Relaxed surfaces of Ti4SiN2 (Cmcm)

Miller indices refer to the conventional cell with roughly a = 3.2 Å, b = 10.2 Å, c = 10.7 Å. A slab's termination, or an adsorbate's site, needn't be the most stable one. Unless it was free, the lattice is the bulk crystal's, which may come from another functional.

A (130) slab (16 N, 8 Si and 32 Ti atoms), relaxed in r2SCAN:
56
Lattice="6.9276 0 0 0 10.5967 0 0 0 23.1043" pbc="T T F"
Si 6.574 7.948 7.144
Ti 2.088 7.948 7.616
Ti 4.555 6.443 7.754
Ti 4.555 9.452 7.754
N 2.521 5.972 7.912
N 2.521 9.923 7.912
N 5.256 0.665 8.248
N 5.256 4.633 8.248
Ti 0.402 5.391 8.249
Ti 0.402 10.504 8.249
Si 1.242 2.649 8.478
Ti 3.265 1.106 8.616
Ti 5.688 2.649 8.617
Ti 3.265 4.192 8.616
Si 4.452 7.948 9.713
Ti 0.005 7.948 9.751
Ti 2.436 6.44 9.998
Ti 2.436 9.455 9.998
N 0.394 5.949 10.215
N 0.394 9.946 10.215
Ti 5.244 5.313 10.43
Ti 5.244 10.582 10.43
N 3.168 0.666 10.615
N 3.168 4.632 10.615
Ti 1.145 1.163 10.867
Ti 1.145 4.136 10.867
Ti 3.602 2.649 10.972
Si 6.057 2.649 11.065
Si 2.332 7.948 12.039
Ti 4.788 7.948 12.132
Ti 0.317 6.461 12.237
Ti 0.317 9.434 12.237
N 5.222 5.964 12.489
N 5.222 9.931 12.489
Ti 3.146 0.014 12.675
Ti 3.146 5.284 12.675
N 1.068 0.651 12.889
N 1.068 4.648 12.889
Ti 5.954 1.142 13.106
Ti 5.954 4.156 13.106
Ti 1.457 2.649 13.353
Si 3.937 2.649 13.392
Ti 5.125 6.404 14.489
Ti 2.702 7.948 14.487
Ti 5.125 9.491 14.489
Si 0.22 7.948 14.627
Ti 1.06 0.092 14.855
Ti 1.06 5.206 14.855
N 3.134 5.963 14.856
N 3.134 9.932 14.856
N 5.868 0.674 15.192
N 5.868 4.625 15.192
Ti 3.835 1.145 15.35
Ti 3.835 4.154 15.35
Ti 6.302 2.649 15.488
Si 1.816 2.649 15.96

A (130) slab with H added as an adsorbate (1 H, 16 N, 8 Si and 32 Ti atoms), relaxed in r2SCAN with the first 28 atoms held:
57
Lattice="6.9276 0 0 0 10.5967 0 0 0 23.1043" pbc="T T F"
Si 6.574 7.948 5.894
Ti 2.088 7.948 6.366
Ti 4.555 6.443 6.504
Ti 4.555 9.452 6.504
N 2.521 5.972 6.662
N 2.521 9.923 6.662
N 5.256 0.665 6.998
N 5.256 4.633 6.998
Ti 0.402 5.391 6.999
Ti 0.402 10.504 6.999
Si 1.242 2.649 7.228
Ti 3.265 1.106 7.366
Ti 5.688 2.649 7.367
Ti 3.265 4.192 7.366
Ti 0.005 7.948 8.501
Si 4.452 7.948 8.463
Ti 2.436 6.44 8.748
Ti 2.436 9.455 8.748
N 0.394 5.949 8.965
N 0.394 9.946 8.965
Ti 5.244 5.313 9.18
Ti 5.244 10.582 9.18
N 3.168 0.666 9.365
N 3.168 4.632 9.365
Ti 1.145 1.163 9.617
Ti 1.145 4.136 9.617
Ti 3.602 2.649 9.722
Si 6.057 2.649 9.815
Si 2.336 7.948 10.794
Ti 4.792 7.948 10.884
Ti 0.315 6.462 10.983
Ti 0.315 9.433 10.983
N 5.222 5.963 11.245
N 5.222 9.932 11.245
Ti 3.151 0.025 11.429
Ti 3.151 5.273 11.429
N 1.062 0.651 11.639
N 1.062 4.647 11.639
Ti 5.942 1.148 11.857
Ti 5.942 4.15 11.857
Ti 1.449 2.649 12.077
Si 3.92 2.649 12.132
Ti 5.122 6.401 13.244
Ti 2.699 7.948 13.248
Ti 5.122 9.494 13.244
Si 0.216 7.948 13.37
Ti 1.077 0.12 13.605
Ti 1.077 5.178 13.605
N 3.129 5.956 13.604
N 3.129 9.939 13.604
N 5.886 0.661 13.923
N 5.886 4.637 13.923
Ti 3.851 1.164 14.117
Ti 3.851 4.134 14.117
Ti 6.288 2.649 14.269
Si 1.776 2.649 14.655
H 4.605 2.649 15.176

A (130) slab with H added as an adsorbate (1 H, 16 N, 8 Si and 32 Ti atoms), relaxed in r2SCAN with the first 28 atoms held:
57
Lattice="6.9276 0 0 0 10.5967 0 0 0 23.1043" pbc="T T F"
Si 6.574 7.948 5.894
Ti 2.088 7.948 6.366
Ti 4.555 6.443 6.504
Ti 4.555 9.452 6.504
N 2.521 5.972 6.662
N 2.521 9.923 6.662
N 5.256 0.665 6.998
N 5.256 4.633 6.998
Ti 0.402 5.391 6.999
Ti 0.402 10.504 6.999
Si 1.242 2.649 7.228
Ti 3.265 1.106 7.366
Ti 5.688 2.649 7.367
Ti 3.265 4.192 7.366
Ti 0.005 7.948 8.501
Si 4.452 7.948 8.463
Ti 2.436 6.44 8.748
Ti 2.436 9.455 8.748
N 0.394 5.949 8.965
N 0.394 9.946 8.965
Ti 5.244 5.313 9.18
Ti 5.244 10.582 9.18
N 3.168 0.666 9.365
N 3.168 4.632 9.365
Ti 1.145 1.163 9.617
Ti 1.145 4.136 9.617
Ti 3.602 2.649 9.722
Si 6.057 2.649 9.815
Si 2.337 7.948 10.801
Ti 4.789 7.947 10.888
Ti 0.312 6.46 10.988
Ti 0.312 9.435 10.988
N 5.227 5.972 11.261
N 5.227 9.923 11.261
Ti 3.156 0.012 11.421
Ti 3.155 5.286 11.421
N 1.067 0.65 11.635
N 1.067 4.649 11.635
Ti 5.953 1.145 11.851
Ti 5.953 4.153 11.851
Ti 1.457 2.649 12.098
Si 3.936 2.649 12.127
Ti 2.742 7.947 13.246
Ti 5.127 6.425 13.285
Si 0.26 7.947 13.343
Ti 5.127 9.47 13.285
Ti 1.072 0.087 13.59
Ti 1.072 5.211 13.59
N 3.109 5.91 13.57
N 3.109 9.984 13.57
N 5.87 0.678 13.932
N 5.87 4.62 13.932
Ti 3.842 1.159 14.085
Ti 3.842 4.139 14.085
Ti 6.315 2.649 14.243
H 4.446 7.947 14.16
Si 1.82 2.649 14.712
